Relaxed surfaces of YNiIn2 (Cmcm)

Miller indices refer to the conventional cell with roughly a = 4.3 Å, b = 18.0 Å, c = 21.4 Å. A slab's termination, or an adsorbate's site, needn't be the most stable one. Unless it was free, the lattice is the bulk crystal's, which may come from another functional.

A (135) slab with H added as an adsorbate (HIn60Ni30Y30), relaxed in RPBE with the first 70 atoms held:
121
Lattice="11.3297 0 0 1.288 28.0106 0 0 0 22.8479" pbc="T T F"
In 10.327 15.811 6.731
Ni 2.178 7.877 6.839
In 5.759 13.355 6.84
In 9.285 21.396 6.769
Ni 8.296 14.142 7.016
In 4.772 18.934 6.964
Ni 7.311 19.648 7.035
Ni 7.525 2.222 7.061
In 1.692 5.199 7.102
In 10.791 7.433 7.073
Y 4.467 10.132 7.114
In 1.088 10.211 7.143
In 2.611 12.999 7.057
In 3.616 24.219 7.08
In 4.854 2.079 7.244
Y 9.729 4.181 7.186
In 7.727 11.017 7.193
In 4.706 27.31 7.159
In 3.809 15.97 7.327
Y 1.401 18.122 7.299
In 2.664 21.179 7.347
Ni 6.14 25.032 7.255
Y 8.13 27.329 7.274
In 6.529 4.666 7.426
In 4.521 6.859 7.365
In 1.683 26.696 7.438
In 9.751 0.941 7.587
Y 7.043 16.547 7.569
Y 6.031 22.051 7.647
Y 11.722 23.562 7.575
Y 10.498 12.786 7.889
Ni 1.295 15.186 7.948
Y 7.675 7.798 8.048
In 9.571 18.603 8.042
Y 1.633 2.087 8.134
Ni 11.489 20.623 8.112
In 8.544 24.231 8.14
Ni 9.943 9.823 8.207
Ni 3.908 4.331 8.364
Ni 10.508 26.324 8.468
Ni 5.742 11.604 9.243
Ni 11.036 5.539 9.273
Ni 5.059 0.016 9.37
Y 2.059 7.887 9.459
In 7.742 13.562 9.503
Ni 4.88 17.29 9.491
Ni 3.756 22.675 9.497
In 6.799 19.276 9.558
Y 7.297 2.009 9.691
In 3.163 11.139 9.823
Y 5.72 25.119 9.832
In 8.414 5.208 10.02
In 5.3 8.856 9.967
In 2.237 16.654 10.041
In 2.372 24.939 10.048
In 10.542 2.919 10.082
In 1.331 13.663 10.135
Y 10.266 15.819 10.055
In 10.148 7.904 10.173
Y 4.559 14.204 10.183
Y 9.294 21.426 10.165
In 1.192 21.968 10.213
In 3.706 27.726 10.175
In 4.151 2.412 10.328
In 2.023 4.7 10.265
In 11.481 10.691 10.299
In 11.616 18.976 10.307
Y 3.588 19.811 10.293
In 8.553 26.774 10.38
In 10.69 24.491 10.524
Y 8.134 10.512 10.521
Y 5.263 5.604 10.655
Ni 10.096 12.955 10.849
In 7.055 16.362 10.792
In 6.105 22.041 10.836
Ni 8.969 18.355 10.863
Y 11.811 27.735 10.887
Ni 7.508 7.606 10.975
Ni 1.535 2.081 11.062
Ni 8.087 24.061 11.138
Ni 3.344 9.304 11.876
Ni 8.68 3.333 11.986
Ni 3.898 25.805 12.149
Y 10.937 5.545 12.217
In 5.306 11.402 12.205
Ni 2.358 15.004 12.237
In 4.278 17.022 12.304
Ni 1.218 20.451 12.405
Y 6.228 27.746 12.385
Y 3.3 22.8 12.468
Y 7.814 13.574 12.704
In 2.82 6.685 12.762
Y 2.132 12.069 12.767
Y 6.806 19.077 12.794
In 8.122 0.843 12.908
In 6.032 2.945 12.923
In 0.841 8.936 12.91
In 11.182 14.447 13.002
Y 1.122 17.503 13.041
In 10.048 19.654 13.028
In 7.706 5.553 13.101
Y 5.718 8.303 13.07
Ni 7.709 10.599 13.095
In 6.048 24.478 13.083
In 10.915 2.441 13.242
Y 2.845 3.437 13.153
In 9.146 8.324 13.196
In 1.42 25.418 13.211
In 1.782 0.187 13.271
Ni 5.04 5.391 13.284
In 10.237 11.408 13.263
Ni 6.537 15.972 13.311
Ni 5.533 21.477 13.325
In 11.21 22.654 13.282
Y 9.294 25.557 13.26
In 9.076 16.685 13.375
In 8.085 22.269 13.503
Ni 11.683 27.761 13.495
In 4.556 14.234 13.588
In 3.522 19.8 13.639
H 7.407 26.513 13.78

A (135) slab with H added as an adsorbate (HIn60Ni30Y30), relaxed in RPBE with the first 70 atoms held:
121
Lattice="11.3297 0 0 1.288 28.0106 0 0 0 22.8479" pbc="T T F"
In 10.327 15.811 6.731
Ni 2.178 7.877 6.839
In 5.759 13.355 6.84
In 9.285 21.396 6.769
Ni 8.296 14.142 7.016
In 4.772 18.934 6.964
Ni 7.311 19.648 7.035
Ni 7.525 2.222 7.061
In 1.692 5.199 7.102
In 10.791 7.433 7.073
Y 4.467 10.132 7.114
In 1.088 10.211 7.143
In 2.611 12.999 7.057
In 3.616 24.219 7.08
In 4.854 2.079 7.244
Y 9.729 4.181 7.186
In 7.727 11.017 7.193
In 4.706 27.31 7.159
In 3.809 15.97 7.327
Y 1.401 18.122 7.299
In 2.664 21.179 7.347
Ni 6.14 25.032 7.255
Y 8.13 27.329 7.274
In 6.529 4.666 7.426
In 4.521 6.859 7.365
In 1.683 26.696 7.438
In 9.751 0.941 7.587
Y 7.043 16.547 7.569
Y 6.031 22.051 7.647
Y 11.722 23.562 7.575
Y 10.498 12.786 7.889
Ni 1.295 15.186 7.948
Y 7.675 7.798 8.048
In 9.571 18.603 8.042
Y 1.633 2.087 8.134
Ni 11.489 20.623 8.112
In 8.544 24.231 8.14
Ni 9.943 9.823 8.207
Ni 3.908 4.331 8.364
Ni 10.508 26.324 8.468
Ni 5.742 11.604 9.243
Ni 11.036 5.539 9.273
Ni 5.059 0.016 9.37
Y 2.059 7.887 9.459
In 7.742 13.562 9.503
Ni 4.88 17.29 9.491
Ni 3.756 22.675 9.497
In 6.799 19.276 9.558
Y 7.297 2.009 9.691
In 3.163 11.139 9.823
Y 5.72 25.119 9.832
In 8.414 5.208 10.02
In 5.3 8.856 9.967
In 2.237 16.654 10.041
In 2.372 24.939 10.048
In 10.542 2.919 10.082
In 1.331 13.663 10.135
Y 10.266 15.819 10.055
In 10.148 7.904 10.173
Y 4.559 14.204 10.183
Y 9.294 21.426 10.165
In 1.192 21.968 10.213
In 3.706 27.726 10.175
In 4.151 2.412 10.328
In 2.023 4.7 10.265
In 11.481 10.691 10.299
In 11.616 18.976 10.307
Y 3.588 19.811 10.293
In 8.553 26.774 10.38
In 10.69 24.491 10.524
Y 8.127 10.507 10.518
Y 5.263 5.605 10.649
Ni 10.105 12.949 10.837
In 7.034 16.349 10.824
Ni 8.969 18.341 10.836
In 6.109 22.073 10.848
Y 11.794 27.743 10.891
Ni 7.503 7.6 10.98
Ni 1.528 2.076 11.067
Ni 8.11 24.032 11.112
Ni 3.328 9.291 11.876
Ni 8.656 3.285 11.984
Ni 3.907 25.809 12.145
Y 10.927 5.531 12.213
In 5.28 11.37 12.228
Ni 2.292 15.044 12.24
In 4.287 17.027 12.327
Y 6.184 27.825 12.301
Ni 1.208 20.449 12.402
Y 3.344 22.84 12.461
Y 7.782 13.531 12.709
In 2.805 6.668 12.756
Y 2.082 12.04 12.764
Y 6.795 19.092 12.753
In 6.03 2.946 12.922
In 0.823 8.915 12.907
In 8.047 0.764 12.979
In 11.139 14.45 13.003
In 10.022 19.671 13.02
In 7.702 5.532 13.097
Y 5.703 8.28 13.074
Ni 7.693 10.57 13.093
Y 1.097 17.519 13.053
In 10.88 2.428 13.246
Y 2.828 3.434 13.162
In 9.135 8.301 13.196
In 6.12 24.614 13.162
In 1.433 25.42 13.212
Y 9.375 25.498 13.232
In 1.774 0.187 13.276
Ni 5.031 5.384 13.283
In 10.214 11.392 13.257
In 9.052 16.705 13.308
Ni 5.54 21.484 13.334
In 11.228 22.643 13.283
Ni 6.485 15.858 13.37
In 4.428 14.174 13.511
In 8.079 22.272 13.512
Ni 11.677 27.759 13.512
In 3.507 19.815 13.619
H 6.782 14.74 14.417

A (135) slab with H added as an adsorbate (HIn60Ni30Y30), relaxed in RPBE with the first 70 atoms held:
121
Lattice="11.3297 0 0 1.288 28.0106 0 0 0 22.8479" pbc="T T F"
In 10.327 15.811 6.731
Ni 2.178 7.877 6.839
In 5.759 13.355 6.84
In 9.285 21.396 6.769
Ni 8.296 14.142 7.016
In 4.772 18.934 6.964
Ni 7.311 19.648 7.035
Ni 7.525 2.222 7.061
In 1.692 5.199 7.102
In 10.791 7.433 7.073
Y 4.467 10.132 7.114
In 1.088 10.211 7.143
In 2.611 12.999 7.057
In 3.616 24.219 7.08
In 4.854 2.079 7.244
Y 9.729 4.181 7.186
In 7.727 11.017 7.193
In 4.706 27.31 7.159
In 3.809 15.97 7.327
Y 1.401 18.122 7.299
In 2.664 21.179 7.347
Ni 6.14 25.032 7.255
Y 8.13 27.329 7.274
In 6.529 4.666 7.426
In 4.521 6.859 7.365
In 1.683 26.696 7.438
In 9.751 0.941 7.587
Y 7.043 16.547 7.569
Y 6.031 22.051 7.647
Y 11.722 23.562 7.575
Y 10.498 12.786 7.889
Ni 1.295 15.186 7.948
Y 7.675 7.798 8.048
In 9.571 18.603 8.042
Y 1.633 2.087 8.134
Ni 11.489 20.623 8.112
In 8.544 24.231 8.14
Ni 9.943 9.823 8.207
Ni 3.908 4.331 8.364
Ni 10.508 26.324 8.468
Ni 5.742 11.604 9.243
Ni 11.036 5.539 9.273
Ni 5.059 0.016 9.37
Y 2.059 7.887 9.459
In 7.742 13.562 9.503
Ni 4.88 17.29 9.491
Ni 3.756 22.675 9.497
In 6.799 19.276 9.558
Y 7.297 2.009 9.691
In 3.163 11.139 9.823
Y 5.72 25.119 9.832
In 8.414 5.208 10.02
In 5.3 8.856 9.967
In 2.237 16.654 10.041
In 2.372 24.939 10.048
In 10.542 2.919 10.082
In 1.331 13.663 10.135
Y 10.266 15.819 10.055
In 10.148 7.904 10.173
Y 4.559 14.204 10.183
Y 9.294 21.426 10.165
In 1.192 21.968 10.213
In 3.706 27.726 10.175
In 4.151 2.412 10.328
In 2.023 4.7 10.265
In 11.481 10.691 10.299
In 11.616 18.976 10.307
Y 3.588 19.811 10.293
In 8.553 26.774 10.38
In 10.69 24.491 10.524
Y 8.162 10.505 10.509
Y 5.262 5.616 10.655
Ni 10.099 12.953 10.848
In 7.057 16.359 10.793
In 6.113 22.071 10.846
Ni 8.975 18.342 10.854
Y 11.795 27.742 10.89
Ni 7.492 7.604 10.98
Ni 1.529 2.077 11.072
Ni 8.112 24.028 11.109
Ni 8.657 3.299 11.988
Ni 3.359 9.369 11.976
In 5.432 11.505 12.075
Ni 3.912 25.806 12.144
Y 10.926 5.533 12.219
Ni 2.385 15.002 12.237
In 4.293 17.022 12.303
Y 6.189 27.832 12.301
Ni 1.232 20.446 12.401
Y 3.352 22.835 12.459
Y 7.879 13.604 12.717
In 2.8 6.668 12.762
In 0.768 8.86 12.835
Y 2.195 12 12.786
Y 6.817 19.078 12.786
In 6.032 2.966 12.921
In 8.047 0.771 12.981
In 11.226 14.426 12.997
Y 1.134 17.503 13.044
In 10.054 19.656 13.025
In 7.7 5.556 13.094
Y 5.692 8.367 13.09
Ni 7.735 10.618 13.085
In 10.879 2.427 13.248
Y 2.833 3.431 13.161
In 9.1 8.319 13.208
In 6.129 24.615 13.162
In 1.44 25.419 13.212
Y 9.381 25.503 13.232
In 1.776 0.185 13.276
Ni 5.038 5.419 13.284
In 10.28 11.399 13.279
Ni 6.561 15.99 13.318
Ni 5.557 21.477 13.331
In 11.237 22.635 13.286
H 3.627 9.992 13.393
In 9.104 16.695 13.384
In 8.092 22.272 13.513
Ni 11.676 27.755 13.511
In 4.587 14.237 13.595
In 3.527 19.811 13.622

A (135) slab with O added as an adsorbate (In60Ni30OY30), relaxed in RPBE with the first 70 atoms held:
121
Lattice="11.3297 0 0 1.288 28.0106 0 0 0 22.8479" pbc="T T F"
In 10.327 15.811 6.731
Ni 2.178 7.877 6.839
In 5.759 13.355 6.84
In 9.285 21.396 6.769
Ni 8.296 14.142 7.016
In 4.772 18.934 6.964
Ni 7.311 19.648 7.035
Ni 7.525 2.222 7.061
In 1.692 5.199 7.102
In 10.791 7.433 7.073
Y 4.467 10.132 7.114
In 1.088 10.211 7.143
In 2.611 12.999 7.057
In 3.616 24.219 7.08
In 4.854 2.079 7.244
Y 9.729 4.181 7.186
In 7.727 11.017 7.193
In 4.706 27.31 7.159
In 3.809 15.97 7.327
Y 1.401 18.122 7.299
In 2.664 21.179 7.347
Ni 6.14 25.032 7.255
Y 8.13 27.329 7.274
In 6.529 4.666 7.426
In 4.521 6.859 7.365
In 1.683 26.696 7.438
In 9.751 0.941 7.587
Y 7.043 16.547 7.569
Y 6.031 22.051 7.647
Y 11.722 23.562 7.575
Y 10.498 12.786 7.889
Ni 1.295 15.186 7.948
Y 7.675 7.798 8.048
In 9.571 18.603 8.042
Y 1.633 2.087 8.134
Ni 11.489 20.623 8.112
In 8.544 24.231 8.14
Ni 9.943 9.823 8.207
Ni 3.908 4.331 8.364
Ni 10.508 26.324 8.468
Ni 5.742 11.604 9.243
Ni 11.036 5.539 9.273
Ni 5.059 0.016 9.37
Y 2.059 7.887 9.459
In 7.742 13.562 9.503
Ni 4.88 17.29 9.491
Ni 3.756 22.675 9.497
In 6.799 19.276 9.558
Y 7.297 2.009 9.691
In 3.163 11.139 9.823
Y 5.72 25.119 9.832
In 8.414 5.208 10.02
In 5.3 8.856 9.967
In 2.237 16.654 10.041
In 2.372 24.939 10.048
In 10.542 2.919 10.082
In 1.331 13.663 10.135
Y 10.266 15.819 10.055
In 10.148 7.904 10.173
Y 4.559 14.204 10.183
Y 9.294 21.426 10.165
In 1.192 21.968 10.213
In 3.706 27.726 10.175
In 4.151 2.412 10.328
In 2.023 4.7 10.265
In 11.481 10.691 10.299
In 11.616 18.976 10.307
Y 3.588 19.811 10.293
In 8.553 26.774 10.38
In 10.69 24.491 10.524
Y 8.137 10.514 10.518
Y 5.268 5.597 10.66
Ni 10.098 12.956 10.849
In 7.056 16.363 10.79
In 6.097 22.018 10.825
Ni 8.971 18.351 10.86
Y 11.815 27.727 10.882
Ni 7.508 7.609 10.974
Ni 1.538 2.087 11.06
Ni 8.075 24.004 11.104
Ni 3.345 9.31 11.877
Ni 8.7 3.389 11.988
Ni 3.874 25.81 12.131
Y 10.94 5.558 12.22
In 5.309 11.407 12.202
Ni 2.361 15.007 12.237
In 4.286 17.024 12.3
Ni 1.231 20.446 12.405
Y 3.278 22.8 12.466
Y 6.253 27.685 12.601
Y 7.82 13.578 12.702
In 2.822 6.691 12.76
Y 2.133 12.072 12.768
Y 6.81 19.076 12.793
In 8.191 0.922 12.858
In 6.034 2.955 12.921
In 0.843 8.942 12.912
In 11.186 14.45 13.002
In 10.058 19.641 13.025
In 7.705 5.578 13.11
Y 5.72 8.311 13.071
Ni 7.711 10.606 13.093
Y 1.137 17.504 13.05
In 5.975 24.428 13.114
In 10.944 2.466 13.236
Y 2.853 3.443 13.153
In 9.151 8.335 13.196
In 1.401 25.42 13.214
In 1.768 0.188 13.273
Ni 5.041 5.404 13.292
In 10.239 11.412 13.266
Ni 6.543 15.972 13.31
Ni 5.555 21.512 13.331
In 11.217 22.654 13.286
Y 9.165 25.596 13.331
In 9.082 16.685 13.374
In 8.116 22.235 13.465
Ni 11.692 27.776 13.499
In 4.56 14.237 13.587
In 3.542 19.815 13.643
O 7.302 26.371 13.876

A (135) slab with O added as an adsorbate (In60Ni30OY30), relaxed in RPBE with the first 70 atoms held:
121
Lattice="11.3297 0 0 1.288 28.0106 0 0 0 22.8479" pbc="T T F"
In 10.327 15.811 6.731
Ni 2.178 7.877 6.839
In 5.759 13.355 6.84
In 9.285 21.396 6.769
Ni 8.296 14.142 7.016
In 4.772 18.934 6.964
Ni 7.311 19.648 7.035
Ni 7.525 2.222 7.061
In 1.692 5.199 7.102
In 10.791 7.433 7.073
Y 4.467 10.132 7.114
In 1.088 10.211 7.143
In 2.611 12.999 7.057
In 3.616 24.219 7.08
In 4.854 2.079 7.244
Y 9.729 4.181 7.186
In 7.727 11.017 7.193
In 4.706 27.31 7.159
In 3.809 15.97 7.327
Y 1.401 18.122 7.299
In 2.664 21.179 7.347
Ni 6.14 25.032 7.255
Y 8.13 27.329 7.274
In 6.529 4.666 7.426
In 4.521 6.859 7.365
In 1.683 26.696 7.438
In 9.751 0.941 7.587
Y 7.043 16.547 7.569
Y 6.031 22.051 7.647
Y 11.722 23.562 7.575
Y 10.498 12.786 7.889
Ni 1.295 15.186 7.948
Y 7.675 7.798 8.048
In 9.571 18.603 8.042
Y 1.633 2.087 8.134
Ni 11.489 20.623 8.112
In 8.544 24.231 8.14
Ni 9.943 9.823 8.207
Ni 3.908 4.331 8.364
Ni 10.508 26.324 8.468
Ni 5.742 11.604 9.243
Ni 11.036 5.539 9.273
Ni 5.059 0.016 9.37
Y 2.059 7.887 9.459
In 7.742 13.562 9.503
Ni 4.88 17.29 9.491
Ni 3.756 22.675 9.497
In 6.799 19.276 9.558
Y 7.297 2.009 9.691
In 3.163 11.139 9.823
Y 5.72 25.119 9.832
In 8.414 5.208 10.02
In 5.3 8.856 9.967
In 2.237 16.654 10.041
In 2.372 24.939 10.048
In 10.542 2.919 10.082
In 1.331 13.663 10.135
Y 10.266 15.819 10.055
In 10.148 7.904 10.173
Y 4.559 14.204 10.183
Y 9.294 21.426 10.165
In 1.192 21.968 10.213
In 3.706 27.726 10.175
In 4.151 2.412 10.328
In 2.023 4.7 10.265
In 11.481 10.691 10.299
In 11.616 18.976 10.307
Y 3.588 19.811 10.293
In 8.553 26.774 10.38
In 10.69 24.491 10.524
Y 8.14 10.515 10.523
Y 5.275 5.585 10.651
Ni 10.098 12.966 10.846
In 7.056 16.364 10.791
In 6.113 22.068 10.845
Ni 8.975 18.348 10.851
Y 11.784 27.689 10.856
Ni 7.534 7.619 10.954
Ni 1.516 2.083 11.125
Ni 8.108 24.029 11.106
Ni 3.366 9.413 11.922
Ni 8.633 3.318 11.988
Ni 3.91 25.809 12.149
In 5.331 11.439 12.212
Ni 2.37 15.022 12.233
In 4.289 17.041 12.297
Y 6.173 27.81 12.293
Ni 1.24 20.44 12.397
Y 11.066 5.548 12.456
Y 3.353 22.832 12.452
In 3.013 6.862 12.647
Y 7.831 13.614 12.704
Y 2.162 12.135 12.787
Y 6.821 19.082 12.789
In 6.022 2.984 12.927
In 0.852 9.031 12.91
In 7.985 0.74 12.963
In 11.19 14.48 13.002
In 10.054 19.656 13.022
In 10.737 2.262 13.135
In 7.762 5.571 13.096
Y 5.862 8.365 13.069
Ni 7.743 10.644 13.102
Y 1.14 17.52 13.056
In 9.198 8.355 13.201
In 6.121 24.597 13.16
In 1.447 25.383 13.231
Y 9.379 25.485 13.235
In 1.752 0.183 13.254
Y 2.717 3.638 13.279
Ni 5.11 5.456 13.266
In 10.262 11.464 13.272
Ni 6.555 16.012 13.317
Ni 5.564 21.493 13.337
In 11.241 22.624 13.279
In 9.096 16.708 13.395
In 8.103 22.265 13.513
Ni 11.602 27.663 13.493
In 4.578 14.274 13.598
In 3.539 19.817 13.626
O 1.358 5.15 13.708
